Relaxed structures: P63mc PbI2(0001) [4H polytype] on P-421m BaTe3(101)

4 cells of PbI2(0001) on 1 of BaTe3(101), with [1-100] along [010]; the film is strained by +0.7% and −0.2% in the plane and −0.2% along its normal. The learned potential PET-MAD placed the film on the substrate, for up to three pairs of terminations. DFT then relaxed up to 6 Å on each side of the interface, with the rest of the substrate held and the rest of the film rigid, and the same atoms of each slab alone.

The interface (12 Ba, 32 I, 16 Pb and 36 Te atoms), relaxed in r2SCAN+rVV10:
96
Lattice="7.9709 0 0 0 9.1174 0 0 0 64" pbc="T T F"
Te 5.621 1.037 7.03
Ba 4.074 7.283 8.21
Te 0.132 6.874 8.508
Te 2.45 4.04 8.566
Te 6.355 4.738 8.995
Te 4.152 1.899 9.226
Ba 7.95 1.724 9.757
Te 1.678 7.636 10.708
Te 5.687 8.207 11.087
Ba 3.984 5.025 11.772
Te 0.013 4.834 12.24
Te 2.385 1.945 12.555
Te 6.37 2.645 12.908
Te 3.985 8.857 13.229
Ba 0 8.596 13.699
Te 1.601 5.444 14.462
Te 5.586 6.114 14.87
Ba 3.985 2.963 15.634
Te 0 2.702 16.103
Te 2.385 8.913 16.425
Te 6.37 0.496 16.777
Te 3.985 6.708 17.099
Ba 0 6.447 17.569
Te 1.601 3.295 18.332
Te 5.586 3.965 18.74
Ba 3.985 0.814 19.503
Te 0 0.553 19.973
Te 2.385 6.764 20.294
Te 6.37 7.465 20.647
Te 3.985 4.559 20.968
Ba 0 4.298 21.438
Te 1.601 1.146 22.201
Te 5.586 1.816 22.61
Ba 3.985 7.782 23.373
Te 0 7.521 23.843
Te 2.385 4.615 24.164
Te 6.371 5.315 24.497
Te 3.972 2.409 24.822
Ba 7.949 2.18 25.329
Te 1.641 8.118 26.034
Te 5.607 8.735 26.472
Ba 4.033 5.498 27.247
Te 0.057 5.304 27.741
Te 2.365 2.499 28.028
Te 6.386 3.203 28.511
Te 4.056 0.381 28.637
Ba 0.058 0.04 29.026
Te 1.698 6.202 29.848
I 6.295 5.699 31.979
I 2.896 3.077 32.089
I 6.948 0.998 32.25
I 3.071 8.301 32.255
Pb 1.371 5.663 33.025
Pb 5.414 3.395 34.08
Pb 1.532 1.147 34.306
Pb 5.548 7.862 34.263
I 0.187 3.664 35.667
I 3.899 5.582 35.684
I 0.342 7.703 35.764
I 4.238 1.129 36.032
I 6.821 1.1 39.134
I 2.836 3.38 39.134
I 6.821 5.659 39.134
I 2.836 7.938 39.134
Pb 4.17 1.103 41.008
Pb 0.184 3.382 41.008
Pb 4.17 5.661 41.008
Pb 0.184 7.941 41.008
I 1.521 1.101 42.884
I 5.506 3.38 42.884
I 1.521 5.659 42.884
I 5.506 7.939 42.884
I 6.839 1.1 46.177
I 2.854 3.38 46.177
I 6.839 5.659 46.177
I 2.854 7.938 46.177
Pb 1.518 1.1 48.053
Pb 5.503 3.379 48.053
Pb 1.518 5.659 48.053
Pb 5.503 7.938 48.053
I 4.165 1.1 49.928
I 0.18 3.379 49.928
I 4.165 5.658 49.928
I 0.18 7.938 49.928
I 6.809 1.099 53.253
I 2.823 3.378 53.253
I 6.809 5.658 53.253
I 2.823 7.937 53.253
Pb 4.162 1.102 55.122
Pb 0.176 3.381 55.122
Pb 4.162 5.661 55.122
Pb 0.176 7.94 55.122
I 1.514 1.098 57.002
I 5.499 3.378 57.002
I 1.514 5.657 57.002
I 5.499 7.937 57.002

The strained slab of P63mc PbI2(0001) [4H polytype] alone (32 I and 16 Pb atoms), relaxed in r2SCAN+rVV10:
48
Lattice="7.9709 0 0 0 9.1174 0 0 0 38.4" pbc="T T F"
I 6.853 1.085 6.727
I 2.869 3.369 6.726
I 6.858 5.641 6.728
I 2.875 7.924 6.724
Pb 1.534 1.089 8.603
Pb 5.517 3.367 8.608
Pb 1.536 5.652 8.608
Pb 5.52 7.925 8.606
I 4.178 1.082 10.481
I 0.196 3.367 10.48
I 4.182 5.646 10.482
I 0.198 7.922 10.482
I 6.823 1.092 13.808
I 2.838 3.371 13.808
I 6.823 5.651 13.808
I 2.838 7.93 13.808
Pb 4.172 1.094 15.682
Pb 0.186 3.374 15.682
Pb 4.172 5.653 15.682
Pb 0.186 7.932 15.682
I 1.523 1.092 17.558
I 5.508 3.372 17.558
I 1.523 5.651 17.558
I 5.508 7.93 17.558
I 6.841 1.092 20.851
I 2.856 3.371 20.851
I 6.841 5.651 20.851
I 2.856 7.93 20.851
Pb 1.52 1.092 22.727
Pb 5.505 3.371 22.727
Pb 1.52 5.65 22.727
Pb 5.505 7.93 22.727
I 4.167 1.091 24.602
I 0.182 3.371 24.602
I 4.167 5.65 24.602
I 0.182 7.929 24.602
I 6.811 1.091 27.926
I 2.825 3.37 27.926
I 6.811 5.649 27.926
I 2.825 7.929 27.926
Pb 4.164 1.094 29.796
Pb 0.178 3.373 29.796
Pb 4.164 5.652 29.796
Pb 0.178 7.932 29.796
I 1.516 1.09 31.676
I 5.501 3.369 31.676
I 1.516 5.649 31.676
I 5.501 7.928 31.676
